Relaxed surfaces of Cu3Ge (Pmmn)

Miller indices refer to the conventional cell with roughly a = 4.2 Å, b = 5.2 Å, c = 4.5 Å. A slab's termination, or an adsorbate's site, needn't be the most stable one. Unless it was free, the lattice is the bulk crystal's, which may come from another functional.

A (001) slab (18 Cu and 6 Ge atoms), relaxed in PBEsol:
24
Lattice="4.16 0 0 0 5.2068 0 0 0 26.1743" pbc="T T F"
Ge 1.04 1.302 7.143
Cu 1.04 3.905 7.226
Cu 3.12 0.017 7.801
Cu 3.12 2.586 7.801
Cu 1.04 0.011 9.365
Cu 1.04 2.593 9.365
Ge 3.12 3.905 10.026
Cu 3.12 1.302 10.051
Cu 1.04 3.905 11.605
Ge 1.04 1.302 11.657
Cu 3.12 0.007 12.321
Cu 3.12 2.596 12.321
Cu 1.04 2.611 13.853
Cu 1.04 5.199 13.853
Ge 3.12 3.905 14.517
Cu 3.12 1.302 14.57
Ge 1.04 1.302 16.148
Cu 1.04 3.905 16.124
Cu 3.12 2.614 16.81
Cu 3.12 5.196 16.81
Cu 1.04 2.62 18.373
Cu 1.04 5.19 18.373
Cu 3.12 1.302 18.949
Ge 3.12 3.905 19.032

A (100) slab (18 Cu and 6 Ge atoms), relaxed in PBEsol:
24
Lattice="4.5116 0 0 0 5.2068 0 0 0 24.54" pbc="T T F"
Ge 3.749 1.302 6.945
Cu 1.512 0.014 7.064
Cu 1.512 2.59 7.064
Cu 3.748 3.905 7.066
Cu 3.003 0.031 9.146
Cu 0.72 1.302 9.148
Cu 3.003 2.572 9.146
Ge 0.784 3.905 9.097
Cu 1.517 2.61 11.215
Cu 3.753 3.905 11.212
Cu 1.517 5.2 11.215
Ge 3.741 1.302 11.258
Cu 2.995 0.007 13.325
Cu 0.759 1.302 13.328
Cu 2.995 2.597 13.325
Ge 0.771 3.905 13.282
Ge 3.727 1.302 15.443
Cu 1.509 2.635 15.394
Cu 3.792 3.905 15.392
Cu 1.509 5.176 15.394
Cu 0.764 1.302 17.474
Cu 3 2.617 17.476
Cu 3 5.193 17.476
Ge 0.762 3.905 17.595

A (021) slab (30 Cu and 10 Ge atoms), relaxed in PBEsol:
40
Lattice="4.16 0 0 0 10.4177 0 0 0 23.9388" pbc="T T F"
Ge 3.12 1.336 7.114
Cu 3.12 6.522 7.249
Cu 3.12 3.872 7.278
Cu 3.12 9.134 7.275
Ge 1.04 7.851 7.596
Cu 1.04 0.017 7.769
Cu 1.04 2.588 7.824
Cu 1.04 5.197 7.799
Ge 3.12 5.196 9.345
Cu 3.12 0.029 9.378
Cu 3.12 7.824 9.425
Cu 3.12 2.58 9.483
Cu 1.04 6.542 10.027
Cu 1.04 9.075 10.015
Ge 1.04 1.304 10.061
Cu 1.04 3.931 10.057
Cu 3.12 3.928 11.634
Ge 3.12 9.083 11.598
Cu 3.12 1.303 11.705
Cu 3.12 6.513 11.651
Cu 1.04 2.605 12.234
Ge 1.04 5.243 12.341
Cu 1.04 7.813 12.287
Cu 1.04 10.398 12.304
Ge 3.12 2.604 13.878
Cu 3.12 5.25 13.924
Cu 3.12 7.783 13.912
Cu 3.12 10.395 13.882
Cu 1.04 1.327 14.456
Cu 1.04 6.502 14.513
Cu 1.04 3.879 14.561
Ge 1.04 9.129 14.594
Cu 3.12 1.32 16.115
Cu 3.12 9.129 16.139
Cu 3.12 3.89 16.17
Ge 3.12 6.474 16.343
Cu 1.04 0.036 16.66
Cu 1.04 5.191 16.663
Cu 1.04 7.804 16.69
Ge 1.04 2.572 16.825

A (011) slab (24 Cu and 8 Ge atoms), relaxed in PBEsol:
32
Lattice="4.16 0 0 0 6.8895 0 0 0 27.2079" pbc="T T F"
Cu 3.12 0.535 7.318
Cu 1.04 6.083 7.534
Ge 1.04 1.624 8.028
Cu 3.12 2.899 8.134
Ge 3.12 5.342 8.582
Cu 1.04 3.976 9.018
Cu 3.12 0.944 9.767
Cu 1.04 6.428 9.973
Cu 3.12 3.462 10.539
Cu 1.04 1.981 10.67
Cu 3.12 5.876 11.34
Ge 1.04 4.452 11.636
Ge 3.12 1.471 12.184
Cu 1.04 0.034 12.462
Cu 3.12 3.953 13.068
Cu 1.04 2.471 13.313
Cu 3.12 6.392 13.894
Cu 1.04 4.91 14.14
Cu 3.12 1.94 14.746
Ge 1.04 0.502 15.024
Ge 3.12 4.412 15.572
Cu 1.04 2.988 15.868
Cu 3.12 6.883 16.538
Cu 1.04 5.401 16.669
Cu 3.12 2.435 17.235
Cu 1.04 1.03 17.44
Cu 3.12 4.888 18.19
Ge 1.04 3.521 18.626
Cu 1.04 5.964 19.074
Ge 3.12 0.35 19.18
Cu 3.12 2.78 19.673
Cu 1.04 1.439 19.89
